Relaxed structures: C2/m TaSb2(001) on Pnma Cr3C(010)

5 cells of TaSb2(001) on 4 of Cr3C(010), with [150] along [102]; the film is strained by +0.9% and −2.3% in the plane and +0.4% along its normal. The learned potential PET-MAD placed the film on the substrate, for up to three pairs of terminations. DFT then relaxed up to 6 Å on each side of the interface, with the rest of the substrate held and the rest of the film rigid, and the same atoms of each slab alone.

The interface (32 C, 96 Cr, 40 Sb and 20 Ta atoms), relaxed in r2SCAN+rVV10:
188
Lattice="8.9398 5.187 0 -8.9398 5.187 0 0 0 40.32" pbc="T T F"
Cr -1.589 2.507 7.221
Cr 2.881 2.507 7.221
C -4.283 3.287 7.245
C 0.187 3.287 7.245
C 4.657 3.287 7.245
Cr -5.119 5.1 7.217
Cr -0.649 5.1 7.217
Cr 3.821 5.1 7.217
Cr 8.29 5.1 7.217
C -6.895 5.879 7.246
C -2.425 5.879 7.246
C 2.044 5.879 7.246
C 6.514 5.879 7.246
Cr -1.589 7.694 7.221
Cr 2.881 7.694 7.221
C 0.187 8.474 7.245
Cr 0.685 1.655 8.235
Cr -2.922 4.248 8.234
Cr 1.547 4.248 8.234
Cr 6.017 4.248 8.234
Cr -3.785 6.842 8.235
Cr 0.685 6.842 8.235
Cr 5.155 6.843 8.235
Cr 1.547 9.435 8.234
Cr -1.522 0.909 9.114
Cr -5.18 3.505 9.116
Cr -0.711 3.505 9.116
Cr 3.759 3.505 9.116
Cr -5.992 6.096 9.114
Cr -1.522 6.096 9.114
Cr 2.948 6.096 9.114
Cr -0.711 8.692 9.116
C -0.291 1.926 10.35
Cr -2.942 2.753 10.313
Cr 1.527 2.753 10.313
Cr -8.232 5.345 10.314
Cr -3.762 5.345 10.314
Cr 0.708 5.345 10.314
Cr 5.178 5.345 10.314
C -4.761 7.113 10.35
C -0.291 7.113 10.35
C 4.179 7.113 10.35
Cr -2.942 7.94 10.313
Cr 1.528 7.94 10.313
C -6.411 4.521 10.352
C -1.941 4.521 10.352
C 2.529 4.521 10.352
C 6.999 4.521 10.352
Cr -1.521 0.904 11.62
Cr -5.184 3.497 11.62
Cr -0.714 3.497 11.62
Cr 3.756 3.497 11.62
Cr -5.991 6.091 11.62
Cr -1.521 6.091 11.62
Cr 2.949 6.091 11.62
Cr -0.714 8.684 11.62
Cr 0.714 1.69 12.346
Cr -2.949 4.283 12.346
Cr 1.521 4.283 12.346
Cr 5.991 4.283 12.346
Cr -3.756 6.877 12.346
Cr 0.714 6.877 12.346
Cr 5.184 6.877 12.346
Cr 1.521 9.47 12.346
Cr -1.546 2.464 13.622
Cr 2.924 2.464 13.622
C -4.152 3.247 13.622
C 0.318 3.247 13.622
C 4.788 3.247 13.622
Cr -5.159 5.058 13.622
Cr -0.689 5.058 13.622
Cr 3.781 5.058 13.622
Cr 8.251 5.058 13.622
C -7.023 5.841 13.622
C -2.553 5.841 13.622
C 1.917 5.841 13.622
C 6.387 5.841 13.622
Cr -1.546 7.651 13.622
Cr 2.924 7.651 13.622
C 0.318 8.434 13.622
Cr 0.723 1.701 14.876
Cr -2.932 4.27 14.89
Cr 1.503 4.284 14.915
Cr 5.994 4.275 14.86
Cr -3.754 6.857 14.855
Cr 0.71 6.872 14.904
Cr 5.176 6.871 14.895
Cr 1.546 9.461 14.881
Cr -1.529 0.933 15.621
Cr 3.724 3.5 15.629
Cr -5.977 6.109 15.636
Cr -0.669 8.714 15.635
Cr -5.138 3.497 15.654
Cr -0.731 3.504 15.684
Cr -1.479 6.087 15.653
Cr 2.902 6.1 15.674
C -6.397 4.533 16.847
C 7.072 4.541 16.828
Cr 5.192 5.307 16.842
C -4.642 7.135 16.798
Cr -2.803 7.903 16.8
C 2.451 4.499 16.871
Cr -3.729 5.349 16.91
Cr -8.281 5.374 16.863
C 4.17 7.077 16.88
Cr 1.534 7.96 16.901
C -0.423 1.976 16.98
Cr -2.862 2.73 16.978
Cr 1.423 2.75 17.001
C -1.829 4.574 16.995
Cr 0.598 5.327 16.994
C -0.351 7.21 16.985
Cr -6.056 6.261 18.007
Cr -5.107 3.441 18.13
Cr 3.789 3.503 18.11
Cr 2.857 5.999 18.192
Cr 7.285 6.07 18.16
Cr -1.557 6.171 18.207
Cr -0.528 8.885 18.264
Cr -0.739 3.486 18.365
Cr 6.167 3.999 18.692
Cr -3.113 4.292 18.815
Cr 4.99 6.511 18.841
Cr 0.769 6.892 18.849
Cr -3.923 6.977 18.828
Cr 1.694 3.99 18.91
Cr -7.05 4.464 18.857
Cr 0.418 1.256 18.973
Ta -2.367 2.49 20.49
Ta 4.463 4.458 20.522
Ta -0.791 5.534 20.526
Ta -6.059 6.758 20.515
Sb 7.426 4.951 20.85
Ta 0.85 8.64 20.75
Sb -5.151 4.024 20.865
Sb 0.357 2.928 21.049
Sb 2.079 6.001 20.98
Sb -3.21 7.034 21.266
Sb 4.914 6.451 22.635
Sb 3.14 3.319 22.823
Sb -2.263 4.33 22.754
Sb -7.595 5.398 22.783
Sb -0.492 7.413 22.852
Ta -1.236 1.654 23.215
Ta 2.396 7.911 23.222
Ta 5.933 3.803 23.282
Ta 0.535 4.806 23.252
Ta -4.849 5.815 23.258
Sb 0.457 2.772 25.258
Sb -4.907 3.809 25.258
Sb 7.609 4.847 25.258
Sb 2.245 5.884 25.258
Sb -3.119 6.922 25.258
Sb -2.527 2.461 25.736
Sb 4.625 4.535 25.736
Sb -0.739 5.573 25.736
Sb -6.103 6.61 25.736
Sb 1.049 8.685 25.736
Ta -0.846 3.553 27.736
Ta -6.209 4.59 27.736
Ta 6.306 5.628 27.736
Ta 0.942 6.665 27.736
Ta -4.421 7.702 27.736
Sb 0.186 0.849 28.307
Sb 1.974 3.961 28.307
Sb -3.39 4.998 28.307
Sb 3.762 7.073 28.307
Sb -1.602 8.111 28.307
Sb -2.337 2.331 29.947
Sb 4.815 4.406 29.947
Sb -0.549 5.444 29.947
Sb -5.913 6.481 29.947
Sb 1.239 8.556 29.947
Ta 0.485 2.764 30.471
Ta -4.879 3.802 30.471
Ta 7.637 4.839 30.471
Ta 2.273 5.877 30.471
Ta -3.091 6.914 30.471
Sb 0.444 0.723 32.494
Sb 2.232 3.835 32.494
Sb -3.132 4.872 32.494
Sb 4.02 6.947 32.494
Sb -1.344 7.984 32.494
Sb -0.575 3.379 33.147
Sb -5.939 4.416 33.147
Sb 6.577 5.454 33.147
Sb 1.213 6.491 33.147
Sb -4.151 7.529 33.147

The strained slab of C2/m TaSb2(001) alone (40 Sb and 20 Ta atoms), relaxed in r2SCAN+rVV10:
60
Lattice="8.9398 5.187 0 -8.9398 5.187 0 0 0 25.6" pbc="T T F"
Sb 0.463 2.755 6.533
Sb -4.901 3.792 6.534
Sb 7.614 4.83 6.533
Sb 2.25 5.867 6.533
Sb -3.113 6.904 6.533
Ta -2.302 2.279 6.666
Ta 4.85 4.353 6.666
Ta -0.514 5.391 6.666
Ta -5.878 6.429 6.666
Ta 1.274 8.503 6.666
Sb 3.158 3.256 8.573
Sb -2.206 4.293 8.573
Sb -7.57 5.331 8.573
Sb 4.946 6.368 8.573
Sb -0.418 7.405 8.573
Ta -1.16 1.615 8.993
Ta 5.992 3.69 8.993
Ta 0.628 4.727 8.993
Ta -4.736 5.764 8.993
Ta 2.416 7.839 8.993
Sb 0.527 2.699 11.063
Sb -4.837 3.736 11.063
Sb 7.679 4.774 11.063
Sb 2.315 5.811 11.063
Sb -3.049 6.848 11.063
Sb -2.456 2.387 11.54
Sb 4.696 4.462 11.54
Sb -0.668 5.5 11.54
Sb -6.032 6.537 11.54
Sb 1.12 8.612 11.54
Ta -0.775 3.48 13.541
Ta -6.139 4.517 13.541
Ta 6.377 5.554 13.541
Ta 1.013 6.592 13.541
Ta -4.351 7.629 13.541
Sb 0.256 0.776 14.111
Sb 2.044 3.888 14.111
Sb -3.319 4.925 14.111
Sb 3.832 7 14.111
Sb -1.532 8.037 14.111
Sb -2.267 2.258 15.751
Sb 4.885 4.333 15.751
Sb -0.479 5.37 15.751
Sb -5.843 6.408 15.751
Sb 1.309 8.483 15.751
Ta 0.555 2.691 16.276
Ta -4.808 3.729 16.276
Ta 7.707 4.766 16.276
Ta 2.343 5.803 16.276
Ta -3.021 6.841 16.276
Sb 0.514 0.649 18.299
Sb 2.303 3.762 18.299
Sb -3.061 4.799 18.299
Sb 4.09 6.874 18.299
Sb -1.273 7.911 18.299
Sb -0.504 3.306 18.952
Sb -5.868 4.343 18.952
Sb 6.647 5.381 18.952
Sb 1.284 6.418 18.952
Sb -4.08 7.455 18.952

The interface (32 C, 96 Cr, 40 Sb and 20 Ta atoms), relaxed in r2SCAN+rVV10:
188
Lattice="8.9398 5.187 0 -8.9398 5.187 0 0 0 40.32" pbc="T T F"
Cr 0.607 1.56 7.099
Cr -2.843 4.159 7.097
Cr 1.627 4.159 7.097
Cr 6.097 4.159 7.097
Cr -3.863 6.747 7.099
Cr 0.607 6.747 7.099
Cr 5.077 6.747 7.099
Cr 1.627 9.346 7.097
Cr -1.541 2.429 8.002
Cr 2.929 2.429 8.002
Cr -5.166 5.018 8.002
Cr -0.696 5.018 8.002
Cr 3.774 5.018 8.002
Cr 8.244 5.018 8.002
Cr -1.541 7.616 8.002
Cr 2.929 7.616 8.002
C -4.238 3.258 8.11
C 0.232 3.258 8.11
C 4.702 3.258 8.11
C -6.934 5.852 8.112
C -2.464 5.852 8.112
C 2.006 5.852 8.112
C 6.476 5.852 8.112
C 0.232 8.445 8.11
Cr 0.675 1.634 9.315
Cr -2.915 4.229 9.319
Cr 1.555 4.229 9.319
Cr 6.025 4.229 9.319
Cr -3.795 6.821 9.315
Cr 0.675 6.821 9.315
Cr 5.145 6.821 9.315
Cr 1.555 9.416 9.319
Cr -1.563 0.919 10.084
Cr -5.141 3.512 10.084
Cr -0.671 3.512 10.084
Cr 3.799 3.512 10.084
Cr -6.033 6.106 10.084
Cr -1.563 6.106 10.084
Cr 2.907 6.106 10.084
Cr -0.671 8.699 10.084
C -0.319 1.942 11.343
C -6.383 4.535 11.345
C -1.913 4.535 11.345
C 2.557 4.535 11.345
C 7.026 4.535 11.345
C -4.789 7.129 11.343
C -0.319 7.129 11.343
C 4.151 7.129 11.343
Cr -2.924 2.751 11.369
Cr 1.546 2.751 11.369
Cr -8.252 5.345 11.368
Cr -3.782 5.345 11.368
Cr 0.688 5.345 11.368
Cr 5.158 5.345 11.368
Cr -2.924 7.938 11.369
Cr 1.546 7.938 11.369
Cr -1.521 0.904 12.633
Cr -5.184 3.497 12.633
Cr -0.714 3.497 12.633
Cr 3.756 3.497 12.633
Cr -5.991 6.091 12.633
Cr -1.521 6.091 12.633
Cr 2.949 6.091 12.633
Cr -0.714 8.684 12.633
Cr 0.714 1.69 13.359
Cr -2.949 4.283 13.359
Cr 1.521 4.283 13.359
Cr 5.991 4.283 13.359
Cr -3.756 6.877 13.359
Cr 0.714 6.877 13.359
Cr 5.184 6.877 13.359
Cr 1.521 9.47 13.359
Cr -1.573 2.465 14.609
Cr 2.92 2.453 14.632
C 4.79 3.244 14.625
C 0.304 3.252 14.611
Cr -5.158 5.04 14.648
Cr 8.241 5.046 14.626
Cr -0.707 5.055 14.64
Cr 3.82 5.07 14.641
C -7.029 5.833 14.633
C -2.562 5.838 14.647
C 1.951 5.842 14.624
C 6.35 5.837 14.637
Cr -1.539 7.632 14.649
Cr 2.934 7.656 14.63
C 0.308 8.448 14.642
C -4.136 3.249 14.657
Cr 0.735 1.717 15.91
Cr 1.503 4.289 15.893
Cr 6.013 4.261 15.92
Cr -3.756 6.878 15.927
Cr 0.746 6.887 15.866
Cr 5.164 6.89 15.945
Cr 1.523 9.455 15.945
Cr -2.988 4.306 15.955
Cr -1.522 0.957 16.552
Cr -0.736 3.52 16.564
Cr 3.754 3.502 16.592
Cr -6.022 6.081 16.625
Cr 2.915 6.107 16.644
Cr -5.257 3.491 16.721
Cr -1.52 6.138 16.685
Cr -0.706 8.654 16.723
C -0.257 1.976 17.772
C -1.951 4.512 17.833
C 2.414 4.509 17.768
C -4.675 7.132 17.796
C 7.141 4.623 17.861
Cr -8.375 5.332 17.94
C 4.163 7.042 17.93
Cr 1.545 2.762 18.049
C -6.567 4.478 18
Cr 5.287 5.345 17.96
Cr 0.605 5.442 17.963
Cr -2.822 7.949 17.986
Cr -3.004 2.746 18.054
Cr -3.753 5.355 18.082
Cr 1.336 7.94 18.052
C -0.603 7.18 18.184
Cr -0.56 3.596 18.95
Cr 3.885 3.675 18.944
Cr -1.567 1.14 18.986
Cr 2.762 6.011 19.038
Cr -5.985 6.202 18.954
Cr -5.195 3.454 19.112
Cr -1.877 5.946 19.304
Cr -0.94 8.791 19.381
Ta -7.566 4.602 20.348
Ta 0.235 6.689 20.302
Ta 5.003 6.047 20.422
Ta -2.434 3.601 20.56
Ta 2.901 2.63 20.86
Sb -3.192 8.396 20.893
Sb -4.747 5.219 21.078
Sb 0.591 4.058 21.267
Sb 2.652 7.323 21.305
Sb -1.117 1 21.405
Sb -1.89 5.686 22.547
Sb -0.16 8.633 22.637
Sb 1.601 1.346 22.947
Sb -3.643 2.473 22.926
Sb 3.464 4.598 22.857
Ta 6.204 4.958 23.348
Ta 0.886 6.034 23.339
Ta -4.435 7.109 23.3
Ta -0.901 2.973 23.409
Ta -6.287 3.984 23.379
Sb -1.006 0.908 25.356
Sb 0.782 4.02 25.356
Sb -4.582 5.058 25.356
Sb 2.57 7.132 25.356
Sb -2.794 8.17 25.356
Sb 3.162 2.671 25.834
Sb -2.202 3.709 25.834
Sb -7.566 4.746 25.834
Sb 4.95 5.784 25.834
Sb -0.414 6.821 25.834
Ta -2.309 1.689 27.834
Ta 4.843 3.764 27.834
Ta -0.521 4.801 27.834
Ta -5.884 5.838 27.834
Ta 1.267 7.913 27.834
Sb 0.511 2.097 28.405
Sb -4.853 3.134 28.405
Sb 2.299 5.209 28.405
Sb -3.065 6.246 28.405
Sb -1.277 9.359 28.405
Sb 3.352 2.542 30.045
Sb -2.012 3.58 30.045
Sb -7.376 4.617 30.045
Sb 5.14 5.654 30.045
Sb -0.224 6.692 30.045
Ta -0.978 0.9 30.57
Ta 0.81 4.013 30.57
Ta -4.554 5.05 30.57
Ta 2.598 7.125 30.57
Ta -2.766 8.162 30.57
Sb 0.769 1.971 32.592
Sb -4.595 3.008 32.592
Sb 2.557 5.083 32.592
Sb -2.807 6.12 32.592
Sb -1.019 9.233 32.592
Sb -2.038 1.515 33.245
Sb 5.114 3.59 33.245
Sb -0.25 4.627 33.245
Sb -5.614 5.665 33.245
Sb 1.538 7.739 33.245

The interface (32 C, 96 Cr, 40 Sb and 20 Ta atoms), relaxed in r2SCAN+rVV10:
188
Lattice="8.9398 5.187 0 -8.9398 5.187 0 0 0 40.32" pbc="T T F"
Cr -5.431 3.298 7.116
Cr -0.961 3.299 7.116
Cr 3.509 3.298 7.116
Cr -5.717 5.885 7.107
Cr -1.247 5.885 7.107
Cr 3.223 5.885 7.107
Cr 7.693 5.885 7.107
Cr -0.961 8.486 7.116
Cr 0.787 1.71 7.653
Cr -3.014 4.321 7.65
Cr 1.456 4.321 7.65
Cr 5.925 4.321 7.65
Cr -3.683 6.897 7.653
Cr 0.787 6.897 7.653
Cr 5.257 6.897 7.653
Cr 1.455 9.508 7.65
Cr -1.551 2.415 8.908
Cr 2.919 2.415 8.908
C -4.113 3.216 8.949
C 0.357 3.216 8.949
C 4.827 3.216 8.949
Cr -5.154 5.006 8.913
Cr -0.684 5.006 8.913
Cr 3.786 5.006 8.913
Cr 8.256 5.006 8.913
Cr -1.551 7.602 8.908
Cr 2.919 7.602 8.908
C 0.357 8.403 8.949
C -7.052 5.81 8.959
C -2.582 5.81 8.959
C 1.888 5.81 8.959
C 6.358 5.81 8.959
Cr 0.662 1.644 10.184
Cr -2.897 4.236 10.188
Cr 1.573 4.236 10.188
Cr 6.042 4.236 10.188
Cr -3.808 6.831 10.184
Cr 0.662 6.831 10.184
Cr 5.132 6.831 10.184
Cr 1.573 9.423 10.188
Cr -1.561 0.917 10.976
Cr -5.142 3.509 10.979
Cr -0.672 3.509 10.979
Cr 3.798 3.51 10.979
Cr -6.031 6.104 10.976
Cr -1.561 6.104 10.976
Cr 2.909 6.104 10.976
Cr -0.672 8.697 10.979
C -0.318 1.94 12.213
Cr -2.924 2.723 12.213
Cr 1.546 2.723 12.213
C -6.387 4.533 12.213
C -1.917 4.533 12.213
C 2.553 4.533 12.213
C 7.023 4.533 12.213
Cr -8.251 5.316 12.213
Cr -3.781 5.316 12.213
Cr 0.689 5.316 12.213
Cr 5.159 5.316 12.213
C -4.788 7.127 12.213
C -0.318 7.127 12.213
C 4.152 7.127 12.213
Cr -2.924 7.91 12.213
Cr 1.546 7.91 12.213
Cr -1.521 0.904 13.489
Cr -5.184 3.497 13.489
Cr -0.714 3.497 13.489
Cr 3.756 3.497 13.489
Cr -5.991 6.091 13.489
Cr -1.521 6.091 13.489
Cr 2.949 6.091 13.489
Cr -0.714 8.684 13.489
Cr 0.691 1.672 14.204
Cr -2.938 4.26 14.209
Cr 1.507 4.272 14.195
Cr 6.011 4.264 14.2
Cr -3.731 6.877 14.197
Cr 0.702 6.863 14.194
Cr 5.19 6.865 14.221
Cr 1.512 9.467 14.219
Cr 2.952 2.448 15.485
C -4.114 3.21 15.49
C 4.802 3.225 15.488
C 0.258 3.251 15.461
Cr 3.81 5.034 15.481
Cr -5.134 5.054 15.49
C -7.004 5.835 15.466
C -2.566 5.826 15.481
C 1.976 5.814 15.458
C 6.388 5.832 15.475
Cr 2.934 7.63 15.5
C 0.289 8.438 15.497
Cr -1.568 2.454 15.59
Cr -0.736 5.04 15.562
Cr 8.227 5.059 15.566
Cr -1.545 7.634 15.582
Cr 0.714 6.802 16.631
Cr 0.727 1.707 16.695
Cr 1.488 4.246 16.7
Cr 6.009 4.278 16.703
Cr -2.984 4.301 16.769
Cr 5.209 6.83 16.81
Cr -3.705 6.879 16.756
Cr 1.511 9.472 16.753
Cr -5.171 3.506 17.415
Cr -5.976 6.131 17.461
Cr 3.793 3.545 17.558
Cr 2.943 6.013 17.556
Cr -0.63 8.68 17.632
Cr -0.774 3.493 17.66
Cr -1.529 0.954 17.778
Cr -1.444 6.052 17.77
C -0.031 1.963 18.534
C 6.861 4.472 18.524
C 0.017 7.052 18.515
C -6.342 4.525 18.624
C -2.199 4.455 18.598
C -4.686 7.139 18.587
C 4.099 7.167 18.63
Cr 1.747 2.868 18.709
Cr 1.773 7.826 18.666
Cr -4.041 5.312 18.785
Cr 0.918 5.295 18.75
Cr 5.057 5.285 18.794
Cr -8.062 5.469 18.752
Cr -2.786 7.89 18.771
Cr -3.043 2.731 18.962
C 2.975 4.589 19.086
Ta 4.359 3.31 20.395
Ta -0.633 2.409 20.529
Ta 3.077 6.35 20.462
Ta -2.218 5.301 20.577
Ta 1.397 9.282 20.706
Sb 2.111 1.706 21.11
Sb -4.741 3.875 21.139
Sb -1.301 8.06 21.136
Sb 5.936 5.995 21.205
Sb 0.525 4.946 21.313
Sb -0.272 0.36 22.747
Sb -3.835 6.595 22.704
Sb 3.316 4.516 22.826
Sb -2.023 3.489 22.86
Sb 1.581 7.545 22.89
Ta 0.764 2.986 23.349
Ta 6.115 4.042 23.317
Ta -6.382 5.098 23.338
Ta -1.032 6.158 23.364
Ta 4.355 7.147 23.352
Sb 2.452 1.921 25.346
Sb -4.7 3.995 25.346
Sb 0.664 5.033 25.346
Sb 6.028 6.07 25.346
Sb -1.124 8.145 25.346
Sb -0.532 2.232 25.823
Sb 4.832 3.269 25.823
Sb -2.32 5.344 25.823
Sb 3.044 6.382 25.823
Sb 1.256 9.494 25.823
Ta 1.149 1.14 27.823
Ta -0.638 4.252 27.823
Ta 4.725 5.289 27.823
Ta -2.426 7.364 27.823
Ta 2.938 8.402 27.823
Sb -3.183 2.806 28.394
Sb 2.181 3.844 28.394
Sb 7.545 4.881 28.394
Sb -4.971 5.919 28.394
Sb 0.393 6.956 28.394
Sb -0.342 2.361 30.034
Sb 5.022 3.399 30.034
Sb -7.494 4.436 30.034
Sb -2.13 5.473 30.034
Sb 3.234 6.511 30.034
Ta 2.48 1.928 30.559
Ta -4.672 4.003 30.559
Ta 0.692 5.04 30.559
Ta 6.056 6.078 30.559
Ta -1.096 8.153 30.559
Sb -2.925 2.933 32.582
Sb 2.439 3.97 32.582
Sb 7.803 5.007 32.582
Sb -4.713 6.045 32.582
Sb 0.651 7.082 32.582
Sb 1.42 1.314 33.235
Sb -5.731 3.388 33.235
Sb -0.368 4.426 33.235
Sb 4.996 5.463 33.235
Sb -2.156 7.538 33.235
